Relaxed crystal structures

Ba2In2Ta2O9 (P-3m1), relaxed in r2SCAN:
{"group": "P-3m1", "cell": {"a": 5.845, "c": 7.092}, "sites": [["Ba", "2d", "1/3", "2/3", 0.3307], ["In", "1a", 0, 0, 0], ["In", "1b", 0, 0, 0.5], ["Ta", "2d", "1/3", "2/3", 0.8317], ["O", "3e", 0.5, 0, 0], ["O", "6i", 0.1771, 0.8229, 0.6711]]}

Ba7In4HfTa4O24 (R3m), relaxed in r2SCAN:
{"group": "R3m", "cell": {"a": 11.72, "c": 14.352}, "sites": [["Hf", "3a", 0, 0, 0.0016], ["In", "9b", 0.1655, 0.8345, 0.3327], ["Ta", "3a", 0, 0, 0.5002], ["Ta", "9b", 0.8336, 0.1664, 0.1666], ["In", "3a", 0, 0, 0.2563], ["Ba", "3a", 0, 0, 0.748], ["Ba", "9b", 0.8351, 0.1649, 0.4173], ["Ba", "9b", 0.1653, 0.8347, 0.5826], ["O", "9b", 0.9132, 0.0868, 0.0816], ["O", "9b", 0.0838, 0.9162, 0.9154], ["O", "9b", 0.0812, 0.9188, 0.4235], ["O", "9b", 0.9201, 0.0799, 0.5808], ["O", "18c", 0.2602, 0.2515, 0.2462], ["O", "18c", 0.4144, 0.0882, 0.087]]}

Ba8In5Ta5O27 (P-3m1), relaxed in r2SCAN:
{"group": "P-3m1", "cell": {"a": 5.864, "c": 21.467}, "sites": [["In", "1a", 0, 0, 0], ["Ba", "2d", "1/3", "2/3", 0.11], ["Ba", "2d", "2/3", "1/3", 0.2215], ["Ba", "2c", 0, 0, 0.3321], ["Ba", "2d", "1/3", "2/3", 0.4441], ["Ta", "2d", "2/3", "1/3", 0.0553], ["In", "2c", 0, 0, 0.1637], ["Ta", "2d", "1/3", "2/3", 0.2764], ["In", "2d", "2/3", "1/3", 0.3883], ["Ta", "1b", 0, 0, 0.5], ["O", "3e", 0.5, 0, 0], ["O", "6i", 0.8224, 0.1776, 0.1083], ["O", "6i", 0.1733, 0.8267, 0.2228], ["O", "6i", 0.4931, 0.5069, 0.33], ["O", "6i", 0.8402, 0.1598, 0.4465]]}

Ba7In4HfTa4O24 (R3m), relaxed in r2SCAN:
{"group": "R3m", "cell": {"a": 5.859, "c": 57.382}, "sites": [["In", "3a", 0, 0, 0.9977], ["Hf", "3a", 0, 0, 0.6857], ["Ta", "3a", 0, 0, 0.0609], ["In", "3a", 0, 0, 0.4362], ["Ta", "3a", 0, 0, 0.8115], ["In", "3a", 0, 0, 0.1866], ["Ta", "3a", 0, 0, 0.5618], ["In", "3a", 0, 0, 0.9373], ["Ta", "3a", 0, 0, 0.3115], ["Ba", "3a", 0, 0, 0.3735], ["Ba", "3a", 0, 0, 0.7491], ["Ba", "3a", 0, 0, 0.1238], ["Ba", "3a", 0, 0, 0.499], ["Ba", "3a", 0, 0, 0.8744], ["Ba", "3a", 0, 0, 0.2492], ["Ba", "3a", 0, 0, 0.624], ["O", "9b", 0.4962, 0.5038, -0.0011], ["O", "9b", 0.8334, 0.1666, 0.0417], ["O", "9b", 0.1591, 0.8409, 0.081], ["O", "9b", 0.5067, 0.4933, 0.1247], ["O", "9b", 0.8266, 0.1734, 0.1647], ["O", "9b", 0.1736, 0.8264, 0.2083], ["O", "9b", 0.4934, 0.5066, 0.2484], ["O", "9b", 0.8436, 0.1564, 0.2914]]}

Ba7In4HfNb4O24 (R3m), relaxed in r2SCAN:
{"group": "R3m", "cell": {"a": 11.724, "c": 14.358}, "sites": [["Hf", "3a", 0, 0, 0.0014], ["In", "9b", 0.1655, 0.8345, 0.3327], ["Nb", "3a", 0, 0, 0.5002], ["Nb", "9b", 0.8337, 0.1663, 0.1665], ["In", "3a", 0, 0, 0.2562], ["Ba", "3a", 0, 0, 0.7483], ["Ba", "9b", 0.835, 0.165, 0.4172], ["Ba", "9b", 0.1655, 0.8345, 0.5826], ["O", "9b", 0.9134, 0.0866, 0.0814], ["O", "9b", 0.0836, 0.9164, 0.9157], ["O", "9b", 0.0812, 0.9188, 0.4234], ["O", "9b", 0.9199, 0.0801, 0.5808], ["O", "18c", 0.2601, 0.2513, 0.2461], ["O", "18c", 0.4143, 0.0881, 0.087]]}

Ba5In3HfNb3O18 (C2/m), relaxed in r2SCAN:
{"group": "C2/m", "cell": {"a": 10.14, "b": 17.581, "c": 10.143, "beta": 109.43}, "sites": [["In", "4i", 0.1267, 0, 0.8727], ["Ba", "8j", 0.1243, 0.3343, 0.8748], ["Ba", "4i", 0.3751, 0, 0.6253], ["Ba", "8j", 0.3746, 0.3337, 0.6243], ["Hf", "4g", 0, 0.1638, 0], ["In", "2b", 0, 0.5, 0], ["In", "4h", 0, 0.6669, 0.5], ["In", "2c", 0, 0, 0.5], ["Nb", "8j", 0.2498, 0.1663, 0.7503], ["Nb", "4i", 0.7502, 0, 0.7496], ["O", "8j", 0.1279, 0.171, 0.8745], ["O", "8j", 0.3703, 0.1689, 0.6321], ["O", "4i", 0.6254, 0, 0.8632], ["O", "4i", 0.8647, 0, 0.6244], ["O", "8j", 0.1317, 0.0846, 0.1335], ["O", "8j", 0.1266, 0.2498, 0.1254], ["O", "8j", 0.1263, 0.41, 0.1289], ["O", "8j", 0.6298, 0.0796, 0.6281], ["O", "8j", 0.6317, 0.2518, 0.6333], ["O", "8j", 0.6302, 0.4102, 0.6278]]}

Ba5In3HfTa3O18 (C2/m), relaxed in r2SCAN:
{"group": "C2/m", "cell": {"a": 10.145, "b": 17.569, "c": 10.148, "beta": 109.4}, "sites": [["In", "4i", 0.1249, 0, 0.8741], ["Ba", "8j", 0.1263, 0.3337, 0.8782], ["Ba", "4i", 0.3726, 0, 0.6267], ["Ba", "8j", 0.3774, 0.335, 0.6274], ["In", "4g", 0, 0.1637, 0], ["In", "2b", 0, 0.5, 0], ["Hf", "4h", 0, 0.6662, 0.5], ["In", "2c", 0, 0, 0.5], ["Ta", "8j", 0.2504, 0.1667, 0.7516], ["Ta", "4i", 0.7515, 0, 0.7526], ["O", "8j", 0.1309, 0.1714, 0.868], ["O", "8j", 0.3734, 0.1688, 0.6262], ["O", "4i", 0.621, 0, 0.8604], ["O", "4i", 0.8601, 0, 0.6224], ["O", "8j", 0.1393, 0.083, 0.1379], ["O", "8j", 0.1294, 0.2519, 0.1332], ["O", "8j", 0.1255, 0.4103, 0.1319], ["O", "8j", 0.6232, 0.0813, 0.624], ["O", "8j", 0.6294, 0.25, 0.626], ["O", "8j", 0.6313, 0.4097, 0.6244]]}

Ba5In3HfTa3O18 (P21/m), relaxed in r2SCAN:
{"group": "P2_1/m", "cell": {"a": 10.16, "b": 5.85, "c": 14.358, "beta": 90.1}, "sites": [["In", "2e", 0.0764, 0.25, 0.0807], ["Ba", "2e", 0.4151, 0.25, 0.415], ["Ba", "2e", 0.7543, 0.25, 0.7533], ["Ba", "2e", 0.4135, 0.25, 0.9189], ["Ba", "2e", 0.7547, 0.25, 0.2473], ["Ba", "2e", 0.0813, 0.25, 0.5845], ["In", "2e", 0.7553, 0.25, 0.0005], ["In", "2e", 0.0835, 0.25, 0.33], ["Hf", "2e", 0.4161, 0.25, 0.6682], ["Ta", "2e", 0.0812, 0.25, 0.8352], ["Ta", "2e", 0.415, 0.25, 0.1642], ["Ta", "2e", 0.7508, 0.25, 0.5007], ["O", "2e", 0.9221, 0.25, 0.9081], ["O", "2e", 0.5784, 0.25, 0.0894], ["O", "2e", 0.2647, 0.25, 0.2513], ["O", "2e", 0.9077, 0.25, 0.4215], ["O", "2e", 0.5855, 0.25, 0.5808], ["O", "2e", 0.2493, 0.25, 0.7469], ["O", "4f", 0.8279, 0.511, 0.0935], ["O", "4f", 0.6558, 0.5038, 0.9116], ["O", "4f", 0.1732, 0.5096, 0.4203], ["O", "4f", 0.9911, 0.5172, 0.2533], ["O", "4f", 0.4995, 0.505, 0.7493], ["O", "4f", 0.3344, 0.5057, 0.5802]]}

Ba5In3HfTa3O18 (P2/m), relaxed in r2SCAN:
{"group": "P2/m", "cell": {"a": 10.153, "b": 5.853, "c": 14.362, "beta": 89.97}, "sites": [["In", "2m", 0.1693, 0, 0.9174], ["Ba", "2m", 0.5041, 0, 0.2463], ["Ba", "2m", 0.8356, 0, 0.5832], ["Ba", "2n", 0.3335, 0.5, 0.0805], ["Ba", "2n", 0.6692, 0.5, 0.4142], ["Ba", "2n", 0.0038, 0.5, 0.7521], ["In", "1b", 0, 0.5, 0], ["Hf", "2n", 0.3335, 0.5, 0.3312], ["Ta", "2m", 0.1641, 0, 0.1641], ["Ta", "1g", 0.5, 0, 0.5], ["In", "1d", 0.5, 0, 0], ["In", "2m", 0.8334, 0, 0.3306], ["Ta", "2n", 0.3309, 0.5, 0.8353], ["Ta", "1f", 0, 0.5, 0.5], ["O", "2n", 0.1743, 0.5, 0.9125], ["O", "2n", 0.5008, 0.5, 0.2508], ["O", "2n", 0.1638, 0.5, 0.4191], ["O", "2m", 0.6691, 0, 0.9059], ["O", "2m", 0.0155, 0, 0.2538], ["O", "2m", 0.659, 0, 0.4215], ["O", "4o", 0.0922, 0.2506, 0.0933], ["O", "4o", 0.419, 0.2452, 0.4197], ["O", "4o", 0.2512, 0.2445, 0.2527], ["O", "4o", 0.5804, 0.2648, 0.0887], ["O", "4o", 0.92, 0.261, 0.4208], ["O", "4o", 0.7414, 0.2657, 0.251]]}

Ba5In3HfTa3O18 (C2/m), relaxed in r2SCANh:
{"group": "C2/m", "cell": {"a": 10.122, "b": 17.53, "c": 10.125, "beta": 109.41}, "sites": [["In", "4i", 0.125, 0, 0.8742], ["Ba", "8j", 0.1263, 0.3337, 0.8782], ["Ba", "4i", 0.3726, 0, 0.6267], ["Ba", "8j", 0.3774, 0.3351, 0.6274], ["In", "4g", 0, 0.1638, 0], ["In", "2b", 0, 0.5, 0], ["Hf", "4h", 0, 0.6662, 0.5], ["In", "2c", 0, 0, 0.5], ["Ta", "8j", 0.2503, 0.1667, 0.7517], ["Ta", "4i", 0.7517, 0, 0.7528], ["O", "8j", 0.131, 0.1713, 0.8681], ["O", "8j", 0.3734, 0.1687, 0.6263], ["O", "4i", 0.6212, 0, 0.8607], ["O", "4i", 0.8603, 0, 0.6226], ["O", "8j", 0.1391, 0.083, 0.1378], ["O", "8j", 0.1293, 0.2519, 0.1331], ["O", "8j", 0.1255, 0.4104, 0.1319], ["O", "8j", 0.6233, 0.0813, 0.6242], ["O", "8j", 0.6295, 0.2501, 0.6261], ["O", "8j", 0.6314, 0.4097, 0.6244]]}

Ba5In3HfTa3O18 (P1), relaxed in r2SCAN:
{"group": "P1", "cell": {"a": 10.144, "b": 10.145, "c": 10.149, "alpha": 99.63, "beta": 99.56, "gamma": 120.02}, "sites": [["In", "1a", 0.125, 0.125, 0.874], ["In", "1a", 0.2064, 0.5394, 0.1145], ["Ba", "1a", 0.8745, 0.8751, 0.1203], ["Ba", "1a", 0.7926, 0.4591, 0.8725], ["Ba", "1a", 0.4575, 0.7912, 0.8715], ["Ba", "1a", 0.5394, 0.2067, 0.1161], ["Ba", "1a", 0.3708, 0.3711, 0.6209], ["Ba", "1a", 0.6245, 0.6256, 0.367], ["Ba", "1a", 0.0414, 0.7122, 0.6215], ["Ba", "1a", 0.712, 0.0418, 0.6214], ["Ba", "1a", 0.9574, 0.2893, 0.3674], ["Ba", "1a", 0.2882, 0.9563, 0.367], ["In", "1a", 0.8387, 0.1699, -0.0057], ["In", "1a", 0.166, 0.8324, -0.0059], ["In", "1a", 0.4922, 0.4956, -0.0061], ["In", "1a", 0.0007, 0.0012, 0.4987], ["Hf", "1a", 0.3311, 0.6644, 0.4914], ["Hf", "1a", 0.6659, 0.333, 0.4944], ["Ta", "1a", 0.0832, 0.4172, 0.7456], ["Ta", "1a", 0.4169, 0.0828, 0.7457], ["Ta", "1a", 0.9153, 0.5831, 0.2428], ["Ta", "1a", 0.5823, 0.9153, 0.2426], ["Ta", "1a", 0.749, 0.75, 0.7469], ["Ta", "1a", 0.2478, 0.2481, 0.2424], ["O", "1a", 0.9534, 0.2976, 0.855], ["O", "1a", 0.3014, 0.9597, 0.8622], ["O", "1a", 0.032, 0.7052, 0.1261], ["O", "1a", 0.7039, 0.039, 0.1269], ["O", "1a", 0.2029, 0.5419, 0.6172], ["O", "1a", 0.5426, 0.2034, 0.6205], ["O", "1a", 0.7914, 0.4608, 0.368], ["O", "1a", 0.4652, 0.8, 0.3722], ["O", "1a", 0.625, 0.6254, 0.8619], ["O", "1a", 0.3791, 0.3705, 0.1331], ["O", "1a", 0.8588, 0.86, 0.6188], ["O", "1a", 0.1338, 0.1309, 0.3676], ["O", "1a", 0.0473, 0.2051, 0.1313], ["O", "1a", 0.2131, 0.049, 0.1313], ["O", "1a", 0.9424, 0.7812, 0.8632], ["O", "1a", 0.7796, 0.943, 0.8634], ["O", "1a", 0.8686, 0.3801, 0.1272], ["O", "1a", 0.3871, 0.8841, 0.1272], ["O", "1a", 0.1191, 0.6193, 0.8538], ["O", "1a", 0.6179, 0.1211, 0.8612], ["O", "1a", 0.7151, 0.5432, 0.1264], ["O", "1a", 0.5491, 0.7211, 0.1259], ["O", "1a", 0.2854, 0.4633, 0.8551], ["O", "1a", 0.4646, 0.2847, 0.8619], ["O", "1a", 0.5403, 0.7041, 0.6207], ["O", "1a", 0.7031, 0.5413, 0.6211], ["O", "1a", 0.4547, 0.2901, 0.3705], ["O", "1a", 0.2941, 0.4528, 0.3735], ["O", "1a", 0.3791, 0.8783, 0.6199], ["O", "1a", 0.8787, 0.3799, 0.6172], ["O", "1a", 0.6245, 0.1224, 0.3682], ["O", "1a", 0.1175, 0.6249, 0.3719], ["O", "1a", 0.2218, 0.0399, 0.618], ["O", "1a", 0.0397, 0.2224, 0.6153], ["O", "1a", 0.7825, 0.9587, 0.3657], ["O", "1a", 0.9537, 0.7809, 0.366]]}

Ba5In3HfTa3O18 (P3m1), relaxed in r2SCAN:
{"group": "P3m1", "cell": {"a": 5.936, "c": 14.592}, "sites": [["In", "1a", 0, 0, 0.25], ["Ba", "1a", 0, 0, 0.7393], ["Ba", "1b", "1/3", "2/3", 0.1141], ["Ba", "1b", "1/3", "2/3", 0.3853], ["Ba", "1c", "2/3", "1/3", 0.586], ["Ba", "1c", "2/3", "1/3", 0.8912], ["Ta", "1a", 0, 0, -0.0068], ["In", "1c", "2/3", "1/3", 0.1411], ["Ta", "1c", "2/3", "1/3", 0.3364], ["In", "1a", 0, 0, 0.488], ["Ta", "1b", "1/3", "2/3", 0.6427], ["Hf", "1b", "1/3", "2/3", 0.8409], ["O", "3d", 0.8377, 0.1623, 0.0586], ["O", "3d", 0.5141, 0.4859, 0.2472], ["O", "3d", 0.8245, 0.1755, 0.4109], ["O", "3d", 0.1706, 0.8294, 0.5772], ["O", "3d", 0.4826, 0.5174, 0.7379], ["O", "3d", 0.1581, 0.8419, 0.9046]]}

Ba5In3HfTa3O18 (P-1), relaxed in r2SCAN:
{"group": "P-1", "cell": {"a": 10.142, "b": 10.136, "c": 10.154, "alpha": 99.58, "beta": 99.62, "gamma": 120}, "sites": [["In", "2i", 0.2065, 0.5401, 0.1202], ["Ba", "2i", 0.8746, 0.8744, 0.1245], ["Ba", "2i", 0.5417, 0.2082, 0.1228], ["Ba", "2i", 0.374, 0.3732, 0.6267], ["Ba", "2i", 0.0415, 0.7105, 0.6267], ["Ba", "2i", 0.7112, 0.043, 0.627], ["In", "2i", 0.8366, 0.1737, 0.0003], ["In", "1e", 0.5, 0.5, 0], ["In", "1b", 0, 0, 0.5], ["Hf", "2i", 0.3315, 0.6652, 0.497], ["Ta", "2i", 0.0841, 0.417, 0.7514], ["Ta", "2i", 0.4176, 0.0837, 0.7516], ["Ta", "2i", 0.7502, 0.7508, 0.7525], ["O", "2i", 0.9628, 0.289, 0.8609], ["O", "2i", 0.2955, 0.9606, 0.8674], ["O", "2i", 0.2067, 0.5385, 0.6227], ["O", "2i", 0.5347, 0.1988, 0.6219], ["O", "2i", 0.6255, 0.6332, 0.8685], ["O", "2i", 0.8659, 0.87, 0.63], ["O", "2i", 0.0493, 0.2041, 0.1307], ["O", "2i", 0.2128, 0.0503, 0.1309], ["O", "2i", 0.8714, 0.3794, 0.1407], ["O", "2i", 0.3876, 0.8853, 0.1328], ["O", "2i", 0.7149, 0.5449, 0.139], ["O", "2i", 0.5492, 0.7217, 0.1322], ["O", "2i", 0.5437, 0.709, 0.6262], ["O", "2i", 0.7044, 0.5466, 0.623], ["O", "2i", 0.3753, 0.8766, 0.6257], ["O", "2i", 0.8817, 0.3751, 0.6198], ["O", "2i", 0.2172, 0.0404, 0.6286], ["O", "2i", 0.0456, 0.2196, 0.6252]]}
